Relaxed structures: Cmcm TaB(010) on Fm-3m NaCl(110)

6 cells of TaB(010) on 3 of NaCl(110), with [100] along [1-1-2]; the film is strained by +3.9% and +1.7% in the plane and −1.1% along its normal. The learned potential PET-MAD placed the film on the substrate, for up to three pairs of terminations. DFT then relaxed up to 6 Å on each side of the interface, with the rest of the substrate held and the rest of the film rigid, and the same atoms of each slab alone.

The interface (36 B, 30 Cl, 30 Na and 36 Ta atoms), relaxed in r2SCAN+rVV10:
132
Lattice="3.9255 5.5514 0 -7.8509 5.5514 0 0 0 44.8" pbc="T T F"
Cl -5.883 5.551 6.826
Cl -1.958 5.551 6.826
Cl 1.968 5.551 6.826
Na -1.967 2.779 7.026
Na 1.958 2.779 7.026
Na -1.967 8.33 7.026
Na -7.845 5.554 8.745
Na -3.919 5.554 8.745
Na 0.006 5.554 8.745
Cl -3.927 2.776 8.839
Cl -0.001 2.776 8.839
Cl -3.927 8.328 8.839
Na -1.966 2.776 10.813
Na 1.959 2.776 10.813
Cl -5.887 5.551 10.765
Cl -1.962 5.551 10.765
Cl 1.964 5.551 10.765
Na -1.966 8.328 10.813
Na 0 0 12.747
Cl -3.925 2.776 12.747
Cl 0 2.776 12.747
Na -3.926 5.551 12.747
Na 0 5.551 12.747
Cl -3.926 8.327 12.747
Na -1.963 2.776 14.71
Na 1.963 2.776 14.71
Cl -5.888 5.551 14.71
Cl -1.963 5.551 14.71
Cl 1.963 5.551 14.71
Na -1.963 8.327 14.71
Na 0 0 16.673
Cl -3.925 2.776 16.673
Cl 0 2.776 16.673
Na -3.926 5.551 16.673
Na 0 5.551 16.673
Cl -3.926 8.327 16.673
Na -1.963 2.776 18.635
Na 1.963 2.776 18.635
Cl -5.888 5.551 18.635
Cl -1.963 5.551 18.635
Cl 1.963 5.551 18.635
Na -1.963 8.327 18.635
Cl -0.01 2.762 20.633
Na 0.011 5.533 20.564
Na -3.936 5.563 20.565
Cl -3.915 8.333 20.633
Cl 0 8.323 20.633
Na -3.925 11.099 20.601
Cl -1.962 5.545 22.457
Cl 1.944 5.532 22.531
Cl -5.867 5.557 22.532
Na -2.028 2.741 22.64
Na -5.888 8.32 22.621
Na -1.896 8.348 22.639
Na -0.086 5.448 24.402
Na -3.836 5.636 24.403
Cl -0.079 2.752 24.538
Cl -3.844 8.331 24.537
Na -3.925 11.093 24.472
Cl 0.001 8.316 24.836
Ta -0.27 2.148 27.032
Ta -3.654 8.928 27.031
Ta -3.014 4.138 27.099
Ta -0.91 6.938 27.099
Ta 1.682 5.075 27.201
Ta -5.607 6 27.201
B -2.589 1.836 27.81
B -0.662 4.601 27.755
B -3.263 6.474 27.755
B -5.888 8.313 27.796
B -1.335 9.239 27.81
B -3.925 11.089 27.914
B 0.625 3.648 28.787
B -1.963 5.538 28.784
B -4.55 7.428 28.786
B 0 8.314 28.84
B -1.293 0.916 28.876
B -2.632 10.16 28.876
Ta -1.629 3.233 29.516
Ta -4.241 5.093 29.522
Ta 0.316 5.983 29.522
Ta -2.296 7.843 29.516
Ta 2.929 4.158 29.571
Ta -6.854 6.918 29.571
Ta 0.654 3.688 31.376
Ta -1.962 5.538 31.364
Ta 2.615 6.47 31.384
Ta -4.578 7.388 31.376
Ta 0.001 8.314 31.367
Ta -2.614 10.158 31.384
B -1.635 3.225 32.078
B -4.252 5.075 32.078
B 0.327 6 32.078
B -6.869 6.926 32.078
B -2.289 7.851 32.078
B -4.906 9.701 32.078
B -0.327 2.3 33.133
B -2.944 4.151 33.133
B 1.635 5.076 33.133
B -5.561 6.001 33.133
B -0.982 6.926 33.133
B -3.599 8.777 33.133
Ta -0.654 4.614 33.828
Ta -3.271 6.464 33.828
Ta 1.309 7.39 33.828
Ta -5.888 8.315 33.828
Ta -1.308 9.24 33.828
Ta -3.925 11.091 33.828
Ta -0.326 2.299 35.64
Ta -2.943 4.149 35.64
Ta 1.637 5.074 35.64
Ta -5.56 6 35.64
Ta -0.98 6.925 35.64
Ta -3.597 8.775 35.64
B -0.655 4.613 36.365
B -3.272 6.463 36.365
B 1.308 7.388 36.365
B -5.889 8.314 36.365
B -1.309 9.239 36.365
B -3.926 11.089 36.365
B 0.653 3.688 37.392
B -1.964 5.539 37.392
B 2.615 6.464 37.392
B -4.581 7.389 37.392
B -0.002 8.315 37.392
B -2.619 10.165 37.392
Ta -1.635 3.226 38.059
Ta -4.252 5.077 38.059
Ta 0.328 6.002 38.059
Ta -6.869 6.927 38.059
Ta -2.289 7.852 38.059
Ta -4.906 9.703 38.059

The strained slab of Cmcm TaB(010) alone (36 B and 36 Ta atoms), relaxed in r2SCAN+rVV10:
72
Lattice="3.9255 5.5514 0 -7.8509 5.5514 0 0 0 24" pbc="T T F"
Ta -0.328 2.303 6.553
Ta -2.944 4.154 6.552
Ta 1.637 5.081 6.553
Ta -5.561 6.004 6.553
Ta -0.981 6.93 6.552
Ta -3.598 8.78 6.553
B -0.654 4.617 7.171
B -3.271 6.467 7.17
B 1.309 7.393 7.171
B -5.888 8.318 7.17
B -1.308 9.243 7.171
B -3.925 11.094 7.171
B 0.654 3.692 8.249
B -1.963 5.542 8.249
B -4.579 7.393 8.25
B 0 8.318 8.25
B 2.617 6.467 8.251
B -2.617 10.168 8.25
Ta -1.635 3.229 8.927
Ta -4.253 5.079 8.927
Ta 0.327 6.004 8.927
Ta -6.869 6.93 8.927
Ta -2.29 7.855 8.927
Ta -4.907 9.705 8.927
Ta 0.655 3.692 10.774
Ta -1.962 5.542 10.775
Ta 2.617 6.468 10.775
Ta -4.579 7.393 10.775
Ta 0.001 8.318 10.775
Ta -2.616 10.169 10.775
B -1.635 3.229 11.475
B -4.252 5.079 11.475
B 0.328 6.005 11.475
B -6.869 6.93 11.475
B -2.289 7.855 11.475
B -4.906 9.706 11.475
B -0.327 2.304 12.53
B -2.944 4.155 12.53
B 1.635 5.08 12.53
B -5.561 6.005 12.53
B -0.982 6.931 12.53
B -3.599 8.781 12.53
Ta -0.653 4.618 13.226
Ta -3.271 6.469 13.226
Ta 1.309 7.394 13.226
Ta -5.888 8.319 13.226
Ta -1.308 9.244 13.226
Ta -3.925 11.095 13.226
Ta -0.326 2.303 15.038
Ta -2.943 4.154 15.038
Ta 1.637 5.079 15.038
Ta -5.56 6.004 15.038
Ta -0.98 6.929 15.038
Ta -3.597 8.78 15.038
B -0.655 4.617 15.763
B -3.272 6.467 15.763
B 1.308 7.393 15.763
B -5.889 8.318 15.763
B -1.309 9.243 15.763
B -3.926 11.094 15.763
B 0.653 3.693 16.79
B -1.964 5.543 16.79
B 2.615 6.468 16.79
B -4.581 7.394 16.79
B -0.002 8.319 16.79
B -2.619 10.169 16.79
Ta -1.635 3.23 17.456
Ta -4.252 5.081 17.456
Ta 0.328 6.006 17.456
Ta -6.869 6.931 17.456
Ta -2.289 7.856 17.456
Ta -4.906 9.707 17.456

The interface (36 B, 30 Cl, 30 Na and 36 Ta atoms), relaxed in r2SCAN+rVV10:
132
Lattice="3.9255 5.5514 0 -7.8509 5.5514 0 0 0 44.8" pbc="T T F"
Cl -5.883 5.551 6.723
Cl -1.958 5.551 6.723
Cl 1.968 5.551 6.723
Na -1.967 2.779 6.922
Na 1.958 2.779 6.922
Na -1.967 8.33 6.922
Na -7.845 5.554 8.641
Na -3.919 5.554 8.641
Na 0.006 5.554 8.641
Cl -3.927 2.776 8.736
Cl -0.001 2.776 8.736
Cl -3.927 8.328 8.736
Na -1.966 2.776 10.71
Na 1.959 2.776 10.71
Cl -5.887 5.551 10.662
Cl -1.962 5.551 10.662
Cl 1.964 5.551 10.662
Na -1.966 8.328 10.71
Na 0 0 12.644
Cl -3.925 2.776 12.644
Cl 0 2.776 12.644
Na -3.926 5.551 12.644
Na 0 5.551 12.644
Cl -3.926 8.327 12.644
Na -1.963 2.776 14.607
Na 1.963 2.776 14.607
Cl -5.888 5.551 14.607
Cl -1.963 5.551 14.607
Cl 1.963 5.551 14.607
Na -1.963 8.327 14.607
Na 0 0 16.569
Cl -3.925 2.776 16.569
Cl 0 2.776 16.569
Na -3.926 5.551 16.569
Na 0 5.551 16.569
Cl -3.926 8.327 16.569
Na -1.963 2.776 18.532
Na 1.963 2.776 18.532
Cl -5.888 5.551 18.532
Cl -1.963 5.551 18.532
Cl 1.963 5.551 18.532
Na -1.963 8.327 18.532
Cl -3.922 2.79 20.462
Cl 0.001 2.765 20.463
Na -3.917 5.567 20.487
Na 0.002 5.553 20.454
Cl -3.922 8.329 20.521
Na -3.931 11.091 20.488
Na -1.959 2.776 22.39
Cl 1.912 5.491 22.419
Cl -5.884 5.557 22.434
Cl -1.908 5.619 22.414
Na 1.91 2.739 22.509
Na -1.89 8.372 22.513
Cl -0.143 2.558 24.314
Cl -3.763 3.009 24.315
Na -0.005 5.523 24.322
Na -3.873 5.655 24.276
Na -3.97 11.015 24.276
Cl -3.913 8.337 24.387
B -0.954 4.219 26.919
B 3.627 5.131 26.924
B -3.589 6.011 26.923
B 0.993 6.925 26.918
B -6.182 7.888 26.937
B -1.632 8.807 26.937
Ta -3.906 8.347 27.16
Ta -0.622 1.903 27.255
Ta -3.265 3.689 27.257
Ta 1.337 4.643 27.366
Ta -5.869 5.572 27.354
Ta -1.297 6.501 27.366
Ta -0.97 4.177 29.222
Ta 3.615 5.112 29.217
Ta -3.575 6.032 29.217
Ta 1.01 6.967 29.222
Ta -6.196 7.887 29.226
Ta -1.615 8.808 29.226
B -0.629 1.867 29.836
B -3.256 3.726 29.836
B -3.906 8.348 29.847
B 1.324 4.649 29.852
B -5.868 5.572 29.85
B -1.284 6.495 29.852
B -1.943 2.796 30.98
B -4.559 4.648 30.973
B 0.02 5.572 30.973
B -7.178 6.496 30.973
B -2.601 7.422 30.978
B -5.21 9.273 30.979
Ta 0.348 3.259 31.675
Ta -2.269 5.111 31.676
Ta 2.309 6.033 31.676
Ta -4.888 6.958 31.676
Ta -0.308 7.884 31.675
Ta -2.922 9.738 31.676
Ta -1.942 2.796 33.471
Ta -4.559 4.647 33.471
Ta 0.02 5.572 33.471
Ta -7.176 6.497 33.471
Ta -2.597 7.423 33.471
Ta -5.214 9.273 33.471
B 0.348 3.258 34.165
B -2.269 5.109 34.165
B 2.31 6.034 34.165
B -4.886 6.959 34.165
B -0.307 7.884 34.165
B -2.924 9.735 34.165
B -0.961 4.183 35.263
B -3.578 6.034 35.263
B 1.002 6.959 35.263
B -6.195 7.884 35.263
B -1.615 8.809 35.263
B -4.232 10.66 35.263
Ta -0.631 1.869 35.905
Ta -3.248 3.72 35.905
Ta 1.331 4.645 35.905
Ta -5.865 5.57 35.905
Ta -1.286 6.496 35.905
Ta -3.903 8.346 35.905
Ta -0.96 4.183 37.812
Ta -3.577 6.033 37.812
Ta 1.003 6.958 37.812
Ta -6.194 7.884 37.812
Ta -1.614 8.809 37.812
Ta -4.231 10.659 37.812
B -0.632 1.87 38.166
B -3.249 3.72 38.166
B 1.331 4.646 38.166
B -5.866 5.571 38.166
B -1.286 6.496 38.166
B -3.903 8.347 38.166

The strained slab of Cmcm TaB(010) alone (36 B and 36 Ta atoms), relaxed in r2SCAN+rVV10:
72
Lattice="3.9255 5.5514 0 -7.8509 5.5514 0 0 0 25.6" pbc="T T F"
B -0.955 4.187 7.133
B -3.571 6.037 7.133
B 1.008 6.962 7.133
B -6.189 7.888 7.133
B -1.609 8.813 7.133
B -4.226 10.663 7.133
Ta -0.627 1.873 7.551
Ta -3.244 3.724 7.551
Ta 1.335 4.649 7.551
Ta -5.861 5.574 7.551
Ta -1.282 6.5 7.551
Ta -3.899 8.35 7.551
Ta -0.955 4.187 9.449
Ta -3.572 6.037 9.449
Ta 1.008 6.963 9.449
Ta -6.189 7.888 9.449
Ta -1.609 8.813 9.449
Ta -4.226 10.663 9.449
B -0.627 1.874 10.074
B -3.244 3.724 10.074
B 1.335 4.649 10.074
B -5.861 5.574 10.074
B -1.282 6.5 10.074
B -3.899 8.35 10.074
B -1.936 2.799 11.205
B -4.553 4.649 11.205
B 0.027 5.575 11.205
B -7.17 6.5 11.205
B -2.59 7.425 11.205
B -5.207 9.276 11.205
Ta 0.354 3.261 11.905
Ta -2.263 5.112 11.905
Ta 2.317 6.037 11.905
Ta -4.88 6.962 11.905
Ta -0.3 7.888 11.905
Ta -2.917 9.738 11.905
Ta -1.936 2.799 13.7
Ta -4.553 4.649 13.7
Ta 0.027 5.575 13.7
Ta -7.17 6.5 13.7
Ta -2.59 7.425 13.7
Ta -5.207 9.276 13.7
B 0.354 3.261 14.394
B -2.263 5.111 14.394
B 2.317 6.037 14.394
B -4.88 6.962 14.394
B -0.3 7.887 14.394
B -2.917 9.738 14.394
B -0.954 4.186 15.492
B -3.571 6.037 15.492
B 1.008 6.962 15.492
B -6.188 7.887 15.492
B -1.609 8.812 15.492
B -4.226 10.663 15.492
Ta -0.625 1.872 16.133
Ta -3.242 3.723 16.133
Ta 1.338 4.648 16.133
Ta -5.859 5.573 16.133
Ta -1.279 6.498 16.133
Ta -3.896 8.349 16.133
Ta -0.953 4.185 18.041
Ta -3.57 6.036 18.041
Ta 1.01 6.961 18.041
Ta -6.187 7.886 18.041
Ta -1.607 8.812 18.041
Ta -4.224 10.662 18.041
B -0.626 1.873 18.395
B -3.243 3.723 18.395
B 1.337 4.648 18.395
B -5.86 5.574 18.395
B -1.28 6.499 18.395
B -3.897 8.349 18.395
